Relaxed structures: P63/m Si3N4(10-10) on Pnma LaFeO3(001)

2 cells of Si3N4(10-10) on 1 of LaFeO3(001), with [0001] along [100]; the film is strained by +2.9% and −4.5% in the plane and +0.0% along its normal. The learned potential PET-MAD placed the film on the substrate, for up to three pairs of terminations. DFT then relaxed up to 6 Å on each side of the interface, with the rest of the substrate held and the rest of the film rigid, and the same atoms of each slab alone.

The interface (14 Fe, 14 La, 48 N, 42 O and 36 Si atoms), relaxed in r2SCAN+rVV10:
154
Lattice="5.5437 0 0 0 7.8196 0 0 0 51.84" pbc="T T F"
O 1.826 0.042 6.624
O 1.823 3.869 6.626
O 5.31 5.865 7.261
La 2.849 1.959 7.519
La 2.756 5.869 7.544
Fe 0.216 3.975 7.621
Fe 0.217 7.759 7.621
O 5.433 1.954 7.678
O 4.058 4.052 8.741
O 4.059 7.676 8.744
O 1.212 4.184 9.23
O 1.213 7.539 9.229
O 2.664 1.955 9.922
Fe 2.794 0.019 10.315
La 0.113 1.956 10.287
Fe 2.794 3.892 10.316
La 5.381 5.865 10.268
O 2.908 5.864 10.642
O 4.327 0.311 11.529
O 4.327 3.598 11.529
O 1.568 0.311 11.854
O 1.568 3.599 11.854
O 0.078 5.865 12.646
La 2.938 1.955 13.025
Fe 0 0 13.06
Fe 0 3.91 13.06
La 2.606 5.865 13.095
O 5.466 1.955 13.473
O 3.975 4.221 14.265
O 3.975 7.508 14.265
O 1.204 4.221 14.621
O 1.204 7.508 14.621
O 2.694 1.955 15.413
Fe 2.772 0 15.826
Fe 2.772 3.91 15.826
La 5.378 5.865 15.791
La 0.166 1.955 15.862
O 2.85 5.865 16.24
O 4.34 0.311 17.032
O 4.34 3.599 17.032
O 1.568 0.311 17.387
O 1.568 3.599 17.387
O 0.078 5.865 18.18
Fe 0 0 18.593
La 2.938 1.955 18.558
Fe 0 3.91 18.593
La 2.606 5.865 18.628
O 5.466 1.955 19.006
O 3.975 4.221 19.799
O 3.975 7.508 19.799
O 1.195 7.505 20.132
O 1.181 4.195 20.198
O 2.723 1.928 20.956
La 0.155 1.891 21.302
La 5.318 5.873 21.284
Fe 2.761 3.936 21.412
Fe 2.721 7.742 21.42
O 2.854 5.855 21.683
O 4.476 3.659 22.346
O 4.286 0.366 22.738
O 1.373 0.328 22.819
O 1.632 3.404 23.026
Fe 0.06 3.949 23.8
O 5.513 5.79 23.962
Fe 0.047 7.632 24.126
La 2.881 1.695 24.161
O 4.492 3.22 25.025
O 4.062 0.108 25.549
O 1.237 0.429 25.536
La 3.826 5.263 25.926
Si 1.173 0.289 27.178
Si 3.964 0.301 27.21
N 5.263 4.468 27.624
N 1.14 1.931 27.747
N 3.902 1.942 27.708
N 2.491 4.43 27.651
N 2.57 7.216 27.663
N 5.335 7.23 27.7
Si 2.514 2.843 28.247
Si 5.297 2.87 28.198
Si 2.516 5.756 28.709
Si 5.318 5.763 28.705
N 1.146 5.833 29.698
N 3.916 5.839 29.683
N 2.529 2.911 29.991
N 5.297 2.924 29.968
Si 1.136 2.941 30.969
Si 3.917 2.945 30.972
Si 1.142 5.957 31.408
Si 3.914 5.96 31.393
N 2.528 6.839 31.873
N 5.298 6.84 31.872
N 1.139 1.503 31.963
N 3.914 1.504 31.963
N 1.139 4.335 32.033
N 3.913 4.34 32.032
Si 2.526 0.642 32.476
Si 5.298 0.642 32.476
Si 1.142 4.149 33.755
Si 3.914 4.149 33.755
N 2.527 0.441 34.197
N 5.299 0.441 34.197
N 2.528 3.287 34.264
N 5.3 3.287 34.264
N 1.143 5.765 34.405
N 3.914 5.765 34.405
Si 2.528 6.655 34.866
Si 5.3 6.655 34.866
Si 2.526 1.838 35.234
Si 5.298 1.838 35.234
N 1.14 1.849 36.223
N 3.912 1.849 36.223
N 2.526 6.846 36.585
N 5.298 6.846 36.585
Si 1.141 6.862 37.573
Si 3.913 6.862 37.573
Si 1.139 2.046 37.941
Si 3.91 2.046 37.941
N 2.524 2.939 38.396
N 5.296 2.939 38.396
N 1.14 5.416 38.548
N 3.912 5.416 38.548
N 1.14 0.44 38.61
N 3.912 0.44 38.61
Si 2.526 4.552 39.053
Si 5.298 4.552 39.053
Si 1.142 0.239 40.332
Si 3.914 0.239 40.332
N 2.527 4.352 40.782
N 5.299 4.352 40.782
N 2.527 7.2 40.845
N 5.299 7.2 40.845
N 1.14 1.852 40.977
N 3.912 1.852 40.977
Si 2.526 2.741 41.428
Si 5.298 2.741 41.428
Si 2.527 5.755 41.811
Si 5.299 5.755 41.811
N 1.141 5.794 42.805
N 3.913 5.794 42.805
N 2.526 2.881 43.157
N 5.298 2.881 43.157
Si 1.14 3.083 44.147
Si 3.912 3.083 44.147
Si 1.141 5.792 44.556
Si 3.912 5.792 44.556
N 2.526 6.778 45.005
N 5.298 6.778 45.005
Si 2.528 0.585 45.067
Si 5.3 0.585 45.067
N 1.142 1.465 45.058
N 3.914 1.465 45.058
N 1.136 4.307 45.233
N 3.908 4.307 45.233

The strained slab of P63/m Si3N4(10-10) alone (48 N and 36 Si atoms), relaxed in r2SCAN+rVV10:
84
Lattice="5.5437 0 0 0 7.8196 0 0 0 30.72" pbc="T T F"
N 2.528 4.375 6.53
N 5.3 4.375 6.53
Si 1.141 0.272 6.732
Si 3.913 0.272 6.732
N 2.527 7.207 6.674
N 5.299 7.207 6.674
N 1.141 1.901 6.774
N 3.913 1.901 6.774
Si 2.527 2.906 7.199
Si 5.299 2.906 7.199
Si 2.527 5.587 7.601
Si 5.299 5.587 7.601
N 1.142 5.838 8.597
N 3.913 5.838 8.597
N 2.527 2.891 8.959
N 5.299 2.891 8.959
Si 1.141 2.938 9.947
Si 3.913 2.938 9.947
Si 1.142 5.957 10.323
Si 3.914 5.957 10.323
N 2.527 6.846 10.787
N 5.299 6.846 10.787
N 1.141 1.496 10.924
N 3.913 1.496 10.924
N 1.141 4.343 10.983
N 3.914 4.343 10.982
Si 2.527 0.636 11.432
Si 5.299 0.636 11.432
Si 1.143 4.143 12.711
Si 3.914 4.143 12.711
N 2.528 0.435 13.153
N 5.3 0.435 13.153
N 2.529 3.28 13.22
N 5.301 3.28 13.22
N 1.143 5.759 13.361
N 3.915 5.759 13.361
Si 2.529 6.649 13.822
Si 5.301 6.649 13.822
Si 2.527 1.832 14.19
Si 5.299 1.832 14.19
N 1.141 1.843 15.179
N 3.913 1.843 15.179
N 2.527 6.84 15.541
N 5.299 6.84 15.541
Si 1.142 6.856 16.529
Si 3.914 6.856 16.529
Si 1.139 2.04 16.897
Si 3.911 2.04 16.897
N 2.525 2.933 17.353
N 5.297 2.933 17.353
N 1.141 5.41 17.504
N 3.913 5.41 17.504
N 1.141 0.434 17.566
N 3.913 0.434 17.566
Si 2.527 4.546 18.009
Si 5.299 4.546 18.009
Si 1.143 0.233 19.288
Si 3.914 0.233 19.288
N 2.528 4.346 19.738
N 5.3 4.346 19.738
N 2.528 7.194 19.801
N 5.3 7.194 19.801
N 1.141 1.846 19.933
N 3.913 1.846 19.933
Si 2.527 2.735 20.385
Si 5.299 2.735 20.385
Si 2.528 5.749 20.767
Si 5.3 5.749 20.767
N 1.142 5.788 21.761
N 3.914 5.788 21.761
N 2.527 2.874 22.113
N 5.299 2.874 22.113
Si 1.141 3.077 23.104
Si 3.913 3.077 23.104
Si 1.141 5.786 23.512
Si 3.913 5.786 23.512
Si 2.529 0.578 24.023
Si 5.301 0.578 24.023
N 1.143 1.459 24.014
N 3.915 1.459 24.014
N 2.527 6.771 23.961
N 5.299 6.771 23.961
N 1.137 4.301 24.189
N 3.909 4.301 24.189

The interface (14 Fe, 14 La, 48 N, 42 O and 36 Si atoms), relaxed in r2SCAN+rVV10:
154
Lattice="5.5437 0 0 0 7.8196 0 0 0 53.76" pbc="T T F"
O 1.638 3.984 7.433
O 3.471 0.191 7.489
O 0.172 6.158 8.129
Fe 5.104 0.065 8.426
La 2.634 2.163 8.459
Fe 0.16 4.191 8.48
La 2.592 6.061 8.475
O 0.151 1.814 8.661
O 4.026 4.156 9.245
O 1.189 4.14 10.139
O 1.442 7.563 10.079
O 4.247 7.572 10.072
O 2.786 2.03 10.883
La 0.112 1.878 11.204
Fe 2.822 0.026 11.321
La 5.492 5.917 11.256
Fe 2.744 3.903 11.365
O 2.911 5.798 11.652
O 4.38 3.604 12.435
O 4.3 0.326 12.6
O 1.568 0.311 12.843
O 1.568 3.599 12.843
O 0.078 5.865 13.635
Fe 0 0 14.048
La 2.938 1.955 14.013
Fe 0 3.91 14.048
La 2.606 5.865 14.083
O 5.466 1.955 14.462
O 3.975 4.221 15.254
O 3.975 7.508 15.254
O 1.204 4.221 15.609
O 1.204 7.508 15.609
O 2.694 1.955 16.401
Fe 2.772 0 16.815
La 0.166 1.955 16.85
Fe 2.772 3.91 16.815
La 5.378 5.865 16.78
O 2.85 5.865 17.228
O 4.34 0.311 18.02
O 4.34 3.599 18.02
O 1.568 0.311 18.376
O 1.568 3.599 18.376
O 0.078 5.865 19.168
La 2.938 1.955 19.546
Fe 0 0 19.581
Fe 0 3.91 19.581
La 2.606 5.865 19.617
O 5.466 1.955 19.995
O 3.975 4.221 20.787
O 3.975 7.508 20.787
O 1.216 7.527 21.143
O 1.182 4.159 21.219
O 2.666 1.988 21.95
Fe 2.87 3.879 22.298
Fe 2.733 0.034 22.447
La 0.181 1.941 22.35
La 5.384 5.886 22.385
O 2.697 5.794 22.779
O 4.402 0.166 23.368
O 4.449 3.699 23.442
O 1.537 0.379 23.936
Fe 5.492 0.065 24.905
O 1.462 3.525 24.864
O 5.532 6.028 24.9
Fe 5.175 3.501 25.222
La 2.536 5.657 25.151
O 4.974 1.64 25.717
O 3.784 4.106 26.244
La 2.568 2.152 26.595
O 2.412 7.334 26.825
Si 2.389 6.921 28.389
N 1.04 2.738 28.639
N 3.765 2.717 28.704
N 2.381 5.232 28.74
N 5.164 5.228 28.847
Si 5.161 6.867 29.046
N 1.018 7.716 29.065
N 3.753 7.706 29.092
Si 1.028 4.283 29.279
Si 3.751 4.284 29.266
Si 1.005 1.539 29.802
Si 3.769 1.518 29.845
N 2.377 1.498 30.818
N 5.169 1.476 30.806
N 3.768 4.335 31.047
N 1.004 4.322 31.05
Si 5.156 4.307 32.046
Si 2.388 4.307 32.054
Si 2.384 1.309 32.51
Si 5.162 1.309 32.511
N 1 0.42 32.977
N 3.773 0.419 32.965
N 2.386 5.754 33.048
N 5.158 5.759 33.036
N 2.387 2.928 33.137
N 5.158 2.929 33.131
Si 1 6.616 33.572
Si 3.772 6.616 33.572
Si 2.387 3.109 34.851
Si 5.159 3.109 34.851
N 1.001 6.816 35.293
N 3.773 6.816 35.293
N 1.002 3.971 35.36
N 3.773 3.971 35.36
N 2.388 1.493 35.501
N 5.16 1.493 35.501
Si 1.002 0.602 35.962
Si 3.774 0.602 35.962
Si 1 5.42 36.331
Si 3.772 5.42 36.331
N 2.385 5.409 37.319
N 5.157 5.409 37.319
N 1 0.412 37.681
N 3.772 0.412 37.681
Si 2.386 0.396 38.669
Si 5.158 0.396 38.669
Si 2.384 5.212 39.037
Si 5.156 5.212 39.037
N 0.998 4.319 39.493
N 3.77 4.319 39.493
N 2.386 1.842 39.644
N 5.157 1.842 39.644
N 2.385 6.818 39.706
N 5.157 6.818 39.706
Si 1 2.706 40.15
Si 3.772 2.706 40.15
Si 2.387 7.018 41.428
Si 5.159 7.018 41.428
N 1.001 0.058 41.941
N 3.773 0.058 41.941
N 1.001 2.906 41.878
N 3.772 2.906 41.878
N 2.386 5.406 42.073
N 5.158 5.406 42.073
Si 1 4.517 42.525
Si 3.772 4.517 42.525
Si 1.001 1.503 42.907
Si 3.772 1.503 42.907
N 2.386 1.464 43.901
N 5.158 1.464 43.901
N 1 4.377 44.253
N 3.772 4.377 44.253
Si 2.386 4.175 45.244
Si 5.158 4.175 45.244
Si 2.386 1.466 45.652
Si 5.158 1.466 45.652
N 1 0.48 46.101
N 3.772 0.48 46.101
N 2.388 5.793 46.154
N 5.16 5.793 46.154
Si 1.002 6.673 46.164
Si 3.774 6.673 46.164
N 2.382 2.951 46.329
N 5.154 2.951 46.329
